Relaxed structures: P63/mmc WB2(0001) on C2/c LuNbO4(110)

8 cells of WB2(0001) on 2 of LuNbO4(110), with [1-100] along [001]; the film is strained by −0.5% and −4.2% in the plane and +1.5% along its normal. The learned potential PET-MAD placed the film on the substrate, for up to three pairs of terminations. DFT then relaxed up to 6 Å on each side of the interface, with the rest of the substrate held and the rest of the film rigid, and the same atoms of each slab alone.

The interface (64 B, 16 Lu, 16 Nb, 64 O and 32 W atoms), relaxed in r2SCAN+rVV10:
192
Lattice="5.0189 0 0 0.3461 11.8842 0 0 0 46.08" pbc="T T F"
O 1.522 5.854 6.872
O 4.204 11.796 6.872
Lu 0.125 4.217 7.405
Lu 2.808 10.159 7.405
O 0.983 2.188 7.489
O 3.666 8.131 7.489
O 3.564 2.716 7.807
O 1.228 8.658 7.807
Nb 4.792 0.863 8.137
Nb 2.455 6.805 8.137
O 3.803 5.486 8.491
O 1.466 11.428 8.491
O 1.181 4.271 9.162
O 3.864 10.213 9.162
Nb 2.381 2.808 9.294
Nb 5.064 8.75 9.294
O 3.664 0.989 9.733
O 1.328 6.932 9.733
O 1.192 1.604 10.182
O 3.875 7.546 10.182
O 3.528 3.544 10.561
Lu 4.799 5.479 10.577
O 1.192 9.486 10.561
Lu 2.462 11.421 10.577
Lu 4.652 1.994 11.756
O 0.883 3.907 11.772
Lu 2.316 7.936 11.756
O 3.565 9.849 11.772
O 3.267 5.833 12.19
O 0.93 11.775 12.19
O 3.094 0.505 12.485
O 0.757 6.447 12.485
Nb 2.12 4.52 12.991
Nb 4.802 10.462 12.991
O 3.331 3.146 13.293
O 0.995 9.088 13.293
O 0.736 2.074 13.709
O 3.418 8.016 13.709
Nb 1.947 0.7 14.011
Nb 4.629 6.642 14.011
O 0.973 4.714 14.517
O 3.655 10.656 14.517
O 3.482 5.328 14.812
O 1.146 11.27 14.812
Lu 4.456 3.226 15.226
Lu 2.12 9.168 15.226
O 3.158 1.321 15.273
O 0.822 7.264 15.273
O 0.562 1.666 16.37
Lu 1.947 5.703 16.418
O 3.245 7.608 16.37
Lu 4.629 11.645 16.418
O 2.921 3.601 16.832
O 0.584 9.543 16.832
O 0.411 4.215 17.127
O 3.094 10.157 17.127
Nb 1.774 2.287 17.633
Nb 4.456 8.23 17.633
O 2.985 0.913 17.935
O 0.649 6.855 17.935
O 3.072 5.784 18.351
O 0.736 11.726 18.351
Nb 4.283 4.409 18.653
Nb 1.947 10.351 18.653
O 0.627 2.482 19.159
O 3.309 8.424 19.159
O 3.147 3.082 19.442
O 0.795 9.042 19.46
Lu 4.117 0.984 19.863
O 0.499 5.043 19.871
Lu 1.767 6.943 19.869
O 3.142 10.966 19.931
Lu 1.62 3.46 21.011
O 2.886 5.386 20.984
Lu 4.267 9.381 21.079
O 0.513 11.285 21.074
O 2.593 1.368 21.428
O 0.246 7.328 21.493
O 0.106 1.964 21.749
O 2.729 7.949 21.849
Nb 1.423 0.118 22.256
Nb 4.072 6.024 22.272
O 0.237 4.568 22.432
O 2.863 10.504 22.589
O 2.76 3.535 22.974
O 0.287 9.374 23.141
Nb 4.034 2.178 23.336
Nb 1.534 7.981 23.402
O 2.881 6.262 23.712
O 0.293 0.328 23.766
O 2.821 0.919 24.065
O 0.406 6.628 24.053
Lu 1.442 4.677 24.204
Lu 4.156 10.859 24.223
O 0.164 2.932 24.58
O 2.151 8.639 25.206
W 2.803 1.291 26.729
W 0.336 2.852 26.688
W 2.899 4.348 26.833
W 0.357 5.858 26.814
W 2.966 7.25 26.762
W 0.493 8.786 26.771
W 3.032 10.168 26.812
W 0.634 11.738 26.798
B 4.493 1.38 28.261
B 2.016 2.829 28.27
B 4.602 4.323 28.3
B 2.095 5.819 28.311
B 4.638 7.325 28.309
B 2.169 8.756 28.308
B 4.748 10.283 28.296
B 2.309 11.759 28.294
B 2.817 1.344 28.891
B 0.348 2.831 28.904
B 2.892 4.303 28.927
B 0.418 5.808 28.934
B 2.962 7.276 28.93
B 0.49 8.778 28.919
B 3.067 10.254 28.931
B 0.606 11.757 28.91
W 4.495 1.37 30.522
W 2.022 2.837 30.534
W 4.586 4.324 30.54
W 2.11 5.816 30.549
W 4.657 7.304 30.546
W 2.194 8.785 30.523
W 2.29 11.761 30.54
W 4.751 10.275 30.555
B 1.142 1.359 32.178
B 2.821 1.366 32.178
B 3.694 2.845 32.178
B 0.355 2.852 32.178
B 1.228 4.33 32.178
B 2.908 4.337 32.178
B 0.442 5.823 32.178
B 3.781 5.816 32.178
B 1.315 7.301 32.178
B 2.994 7.308 32.178
B 0.528 8.794 32.178
B 3.867 8.787 32.178
B 1.401 10.272 32.178
B 3.081 10.279 32.178
B 0.615 11.765 32.178
B 3.954 11.758 32.178
W 4.49 1.36 33.82
W 2.024 2.846 33.82
W 4.576 4.331 33.82
W 2.11 5.817 33.82
W 4.663 7.302 33.82
W 2.197 8.788 33.82
W 4.75 10.273 33.82
W 2.283 11.759 33.82
B 2.802 1.347 35.385
B 0.336 2.833 35.385
B 2.889 4.319 35.385
B 0.422 5.804 35.385
B 2.975 7.289 35.385
B 0.509 8.775 35.385
B 3.062 10.261 35.385
B 0.596 11.746 35.385
B 4.49 1.363 36.028
B 2.024 2.848 36.028
B 4.577 4.334 36.028
B 2.11 5.819 36.028
B 4.663 7.305 36.028
B 2.197 8.79 36.028
B 4.75 10.276 36.028
B 2.283 11.761 36.028
W 2.802 1.344 37.63
W 0.336 2.83 37.63
W 2.888 4.315 37.63
W 0.422 5.801 37.63
W 2.975 7.286 37.63
W 0.509 8.772 37.63
W 3.061 10.257 37.63
W 0.595 11.743 37.63
B 1.132 1.347 39.245
B 4.469 1.336 39.249
B 2.003 2.821 39.249
B 3.685 2.833 39.245
B 1.219 4.319 39.245
B 4.555 4.307 39.249
B 2.089 5.792 39.249
B 3.771 5.804 39.245
B 1.305 7.289 39.245
B 4.642 7.278 39.249
B 2.176 8.764 39.249
B 3.858 8.775 39.245
B 4.728 10.249 39.249
B 1.392 10.261 39.245
B 2.262 11.735 39.249
B 3.944 11.746 39.245

The strained slab of P63/mmc WB2(0001) alone (64 B and 32 W atoms), relaxed in r2SCAN+rVV10:
96
Lattice="5.0189 0 0 0.3461 11.8842 0 0 0 25.6" pbc="T T F"
W 2.864 1.306 6.55
W 0.397 2.791 6.55
W 2.95 4.277 6.55
W 0.484 5.762 6.55
W 3.037 7.248 6.55
W 0.57 8.733 6.55
W 3.123 10.219 6.55
W 0.657 11.704 6.55
B 4.554 1.325 8.061
B 2.088 2.81 8.061
B 4.64 4.296 8.061
B 2.174 5.781 8.061
B 4.727 7.267 8.061
B 2.261 8.752 8.061
B 4.813 10.238 8.061
B 2.347 11.723 8.061
B 2.872 1.311 8.68
B 0.405 2.796 8.68
B 2.958 4.282 8.68
B 0.492 5.767 8.68
B 3.045 7.253 8.68
B 0.578 8.738 8.68
B 3.131 10.224 8.68
B 0.665 11.709 8.68
W 4.558 1.324 10.303
W 2.092 2.809 10.303
W 4.645 4.295 10.303
W 2.179 5.78 10.303
W 4.731 7.266 10.303
W 2.265 8.752 10.303
W 4.818 10.237 10.303
W 2.352 11.723 10.303
B 1.208 1.323 11.945
B 2.887 1.329 11.944
B 0.421 2.815 11.944
B 3.76 2.808 11.945
B 1.294 4.294 11.945
B 2.974 4.301 11.944
B 0.507 5.786 11.944
B 3.847 5.779 11.945
B 1.381 7.265 11.945
B 3.06 7.271 11.944
B 0.594 8.757 11.944
B 3.933 8.75 11.945
B 1.467 10.236 11.945
B 3.147 10.243 11.944
B 0.68 11.728 11.944
B 4.02 11.721 11.945
W 4.556 1.323 13.586
W 2.089 2.809 13.586
W 4.642 4.295 13.586
W 2.176 5.78 13.586
W 4.729 7.266 13.586
W 2.262 8.751 13.586
W 4.815 10.237 13.586
W 2.349 11.722 13.586
B 2.868 1.311 15.151
B 0.402 2.796 15.151
B 2.954 4.282 15.151
B 0.488 5.767 15.151
B 3.041 7.253 15.151
B 0.575 8.739 15.151
B 3.128 10.224 15.151
B 0.661 11.71 15.151
B 4.556 1.326 15.794
B 2.09 2.812 15.794
B 4.642 4.297 15.794
B 2.176 5.783 15.794
B 4.729 7.268 15.794
B 2.263 8.754 15.794
B 4.815 10.239 15.794
B 2.349 11.725 15.794
W 2.868 1.308 17.397
W 0.401 2.793 17.397
W 2.954 4.279 17.397
W 0.488 5.764 17.397
W 3.041 7.25 17.397
W 0.574 8.735 17.397
W 3.127 10.221 17.397
W 0.661 11.706 17.397
B 1.198 1.311 19.011
B 4.535 1.299 19.016
B 2.068 2.785 19.016
B 3.751 2.796 19.011
B 1.284 4.282 19.011
B 4.621 4.27 19.016
B 2.155 5.756 19.016
B 3.837 5.767 19.011
B 4.708 7.241 19.016
B 1.371 7.253 19.011
B 2.241 8.727 19.016
B 3.924 8.739 19.011
B 1.457 10.224 19.011
B 4.794 10.212 19.016
B 2.328 11.698 19.016
B 4.01 11.71 19.011

The interface (64 B, 16 Lu, 16 Nb, 64 O and 32 W atoms), relaxed in r2SCAN+rVV10:
192
Lattice="5.0189 0 0 0.3461 11.8842 0 0 0 46.08" pbc="T T F"
O 1.522 5.854 6.916
O 4.204 11.796 6.916
Lu 0.125 4.217 7.449
Lu 2.808 10.159 7.449
O 0.983 2.188 7.533
O 3.666 8.131 7.533
O 3.564 2.716 7.851
O 1.228 8.658 7.851
Nb 4.792 0.863 8.181
Nb 2.455 6.805 8.181
O 3.803 5.486 8.535
O 1.466 11.428 8.535
O 1.181 4.271 9.206
O 3.864 10.213 9.206
Nb 2.381 2.808 9.338
Nb 5.064 8.75 9.338
O 3.664 0.989 9.777
O 1.328 6.932 9.777
O 1.192 1.604 10.226
O 3.875 7.546 10.226
O 3.528 3.544 10.605
Lu 4.799 5.479 10.621
O 1.192 9.486 10.605
Lu 2.462 11.421 10.621
Lu 4.652 1.994 11.8
O 0.883 3.907 11.816
Lu 2.316 7.936 11.8
O 3.565 9.849 11.816
O 3.267 5.833 12.234
O 0.93 11.775 12.234
O 3.094 0.505 12.529
O 0.757 6.447 12.529
Nb 2.12 4.52 13.035
Nb 4.802 10.462 13.035
O 3.331 3.146 13.337
O 0.995 9.088 13.337
O 0.736 2.074 13.753
O 3.418 8.016 13.753
Nb 1.947 0.7 14.055
Nb 4.629 6.642 14.055
O 0.973 4.714 14.561
O 3.655 10.656 14.561
O 3.482 5.328 14.856
O 1.146 11.27 14.856
O 3.158 1.321 15.318
Lu 4.456 3.226 15.27
O 0.822 7.264 15.318
Lu 2.12 9.168 15.27
O 0.562 1.666 16.415
O 3.245 7.608 16.415
Lu 1.947 5.703 16.462
Lu 4.629 11.645 16.462
O 2.921 3.601 16.876
O 0.584 9.543 16.876
O 0.411 4.215 17.171
O 3.094 10.157 17.171
Nb 1.774 2.287 17.677
Nb 4.456 8.23 17.677
O 2.985 0.913 17.979
O 0.649 6.855 17.979
O 3.072 5.784 18.395
O 0.736 11.726 18.395
Nb 4.283 4.409 18.697
Nb 1.947 10.351 18.697
O 0.627 2.482 19.203
O 3.309 8.424 19.203
O 3.136 3.096 19.486
O 0.799 9.037 19.491
Lu 4.107 0.991 19.896
Lu 1.768 6.931 19.912
O 0.481 5.032 19.952
O 3.143 10.979 19.969
Lu 1.606 3.476 21.099
O 2.882 5.356 21.068
Lu 4.266 9.398 21.102
O 0.525 11.289 21.055
O 2.564 1.406 21.465
O 5.226 7.335 21.48
O 5.075 1.997 21.792
O 2.708 7.941 21.831
Nb 1.406 0.092 22.285
Nb 4.087 6.026 22.333
O 0.227 4.56 22.599
O 2.846 10.473 22.604
O 2.675 3.49 23.165
O 5.254 9.395 23.168
Nb 3.946 2.109 23.336
Nb 1.556 8.054 23.371
O 0.179 0.27 23.699
O 2.869 6.245 23.752
O 2.761 0.81 23.951
O 0.43 6.729 23.992
Lu 1.4 4.764 24.42
Lu 4.04 10.764 24.369
O 5.074 2.852 24.751
O 2.436 8.911 24.918
B 0.255 2.796 26.204
B 2.216 8.783 26.384
B 2.779 1.366 26.738
B 2.881 4.32 26.725
B 0.593 11.755 26.722
B 4.449 1.327 26.816
B 1.968 2.868 26.751
B 4.57 4.348 26.806
B 0.42 5.798 26.761
B 2.105 5.813 26.788
B 4.657 7.302 26.768
B 0.503 8.775 26.794
B 4.758 10.28 26.782
B 2.279 11.758 26.765
B 2.996 7.263 26.851
B 3.094 10.323 26.881
W 3.687 2.842 28.346
W 1.11 1.379 28.366
W 1.206 4.309 28.402
W 3.777 5.795 28.397
W 1.301 7.303 28.376
W 3.842 8.776 28.365
W 1.394 10.252 28.365
W 3.952 11.774 28.412
B 4.464 1.353 29.976
B 2.002 2.825 29.968
B 4.546 4.307 29.978
B 2.071 5.789 29.966
B 4.635 7.281 29.972
B 2.164 8.767 29.964
B 4.721 10.257 29.968
B 2.245 11.754 29.962
B 1.129 1.361 30.564
B 3.68 2.843 30.569
B 1.213 4.319 30.578
B 3.764 5.811 30.585
B 1.301 7.297 30.569
B 3.853 8.783 30.573
B 1.388 10.271 30.566
B 3.937 11.758 30.587
W 4.46 1.343 32.186
W 1.994 2.829 32.186
W 4.547 4.314 32.186
W 2.08 5.8 32.186
W 4.633 7.285 32.186
W 2.167 8.771 32.186
W 4.72 10.256 32.186
W 2.253 11.742 32.186
B 1.108 1.337 33.827
B 2.788 1.344 33.826
B 0.322 2.829 33.826
B 3.661 2.822 33.827
B 1.195 4.308 33.827
B 2.874 4.315 33.826
B 0.408 5.8 33.826
B 3.747 5.794 33.827
B 1.281 7.279 33.827
B 2.961 7.286 33.826
B 0.495 8.771 33.826
B 3.834 8.765 33.827
B 1.368 10.25 33.827
B 3.047 10.257 33.826
B 0.581 11.743 33.826
B 3.92 11.736 33.827
W 4.461 1.345 35.452
W 1.995 2.83 35.452
W 4.547 4.316 35.452
W 2.081 5.801 35.452
W 4.634 7.287 35.452
W 2.168 8.772 35.452
W 4.72 10.258 35.452
W 2.254 11.743 35.452
B 1.125 1.358 37.038
B 3.678 2.844 37.038
B 1.211 4.329 37.038
B 3.764 5.815 37.038
B 1.298 7.3 37.038
B 3.851 8.786 37.038
B 1.384 10.271 37.038
B 3.937 11.757 37.038
B 4.454 1.34 37.676
B 1.988 2.825 37.676
B 4.541 4.311 37.676
B 2.075 5.797 37.676
B 4.627 7.282 37.676
B 2.161 8.768 37.676
B 4.714 10.253 37.676
B 2.248 11.739 37.676
W 1.13 1.364 39.187
W 3.683 2.85 39.187
W 1.217 4.335 39.187
W 3.77 5.821 39.187
W 1.303 7.306 39.187
W 3.856 8.792 39.187
W 1.39 10.277 39.187
W 3.943 11.763 39.187

The strained slab of P63/mmc WB2(0001) alone (64 B and 32 W atoms), relaxed in r2SCAN+rVV10:
96
Lattice="5.0189 0 0 0.3461 11.8842 0 0 0 25.6" pbc="T T F"
B 2.773 1.381 6.56
B 4.453 1.39 6.576
B 0.307 2.867 6.56
B 1.986 2.876 6.576
B 2.859 4.353 6.56
B 4.539 4.361 6.576
B 0.393 5.838 6.56
B 2.073 5.847 6.576
B 2.946 7.324 6.56
B 4.626 7.332 6.576
B 0.48 8.809 6.56
B 2.159 8.818 6.576
B 3.033 10.295 6.56
B 4.712 10.303 6.576
B 0.566 11.78 6.56
B 2.246 11.789 6.576
W 1.097 1.379 8.206
W 3.65 2.864 8.206
W 1.184 4.35 8.206
W 3.736 5.835 8.206
W 1.27 7.321 8.206
W 3.823 8.806 8.206
W 1.357 10.292 8.206
W 3.909 11.777 8.206
B 4.429 1.366 9.805
B 1.963 2.851 9.805
B 4.516 4.337 9.805
B 2.049 5.822 9.805
B 4.602 7.308 9.805
B 2.136 8.793 9.805
B 4.689 10.279 9.805
B 2.222 11.765 9.805
B 1.099 1.379 10.403
B 3.651 2.865 10.403
B 1.185 4.35 10.403
B 3.738 5.836 10.403
B 1.272 7.321 10.403
B 3.824 8.807 10.403
B 1.358 10.292 10.403
B 3.911 11.778 10.403
W 4.434 1.367 12.014
W 1.968 2.853 12.014
W 4.521 4.338 12.014
W 2.054 5.824 12.014
W 4.607 7.309 12.014
W 2.141 8.795 12.014
W 4.694 10.28 12.014
W 2.227 11.766 12.014
B 1.082 1.361 13.655
B 2.762 1.368 13.654
B 3.635 2.847 13.655
B 0.296 2.854 13.654
B 1.169 4.332 13.655
B 2.848 4.339 13.654
B 0.382 5.825 13.654
B 3.721 5.818 13.655
B 1.255 7.303 13.655
B 2.935 7.31 13.654
B 0.469 8.796 13.654
B 3.808 8.789 13.655
B 1.342 10.274 13.655
B 3.021 10.281 13.654
B 0.555 11.767 13.654
B 3.894 11.76 13.655
W 4.435 1.369 15.28
W 1.969 2.854 15.28
W 4.521 4.34 15.28
W 2.055 5.825 15.28
W 4.608 7.311 15.28
W 2.142 8.797 15.28
W 4.694 10.282 15.28
W 2.228 11.768 15.28
B 1.099 1.383 16.866
B 3.652 2.868 16.866
B 1.185 4.354 16.866
B 3.738 5.839 16.866
B 1.272 7.325 16.866
B 3.825 8.81 16.866
B 1.358 10.296 16.866
B 3.911 11.781 16.866
B 4.428 1.364 17.505
B 1.962 2.85 17.505
B 4.515 4.335 17.505
B 2.049 5.821 17.505
B 4.601 7.306 17.505
B 2.135 8.792 17.505
B 4.688 10.277 17.505
B 2.222 11.763 17.505
W 1.104 1.388 19.016
W 3.657 2.874 19.016
W 1.191 4.359 19.016
W 3.744 5.845 19.016
W 1.278 7.33 19.016
W 3.83 8.816 19.016
W 1.364 10.302 19.016
W 3.917 11.787 19.016
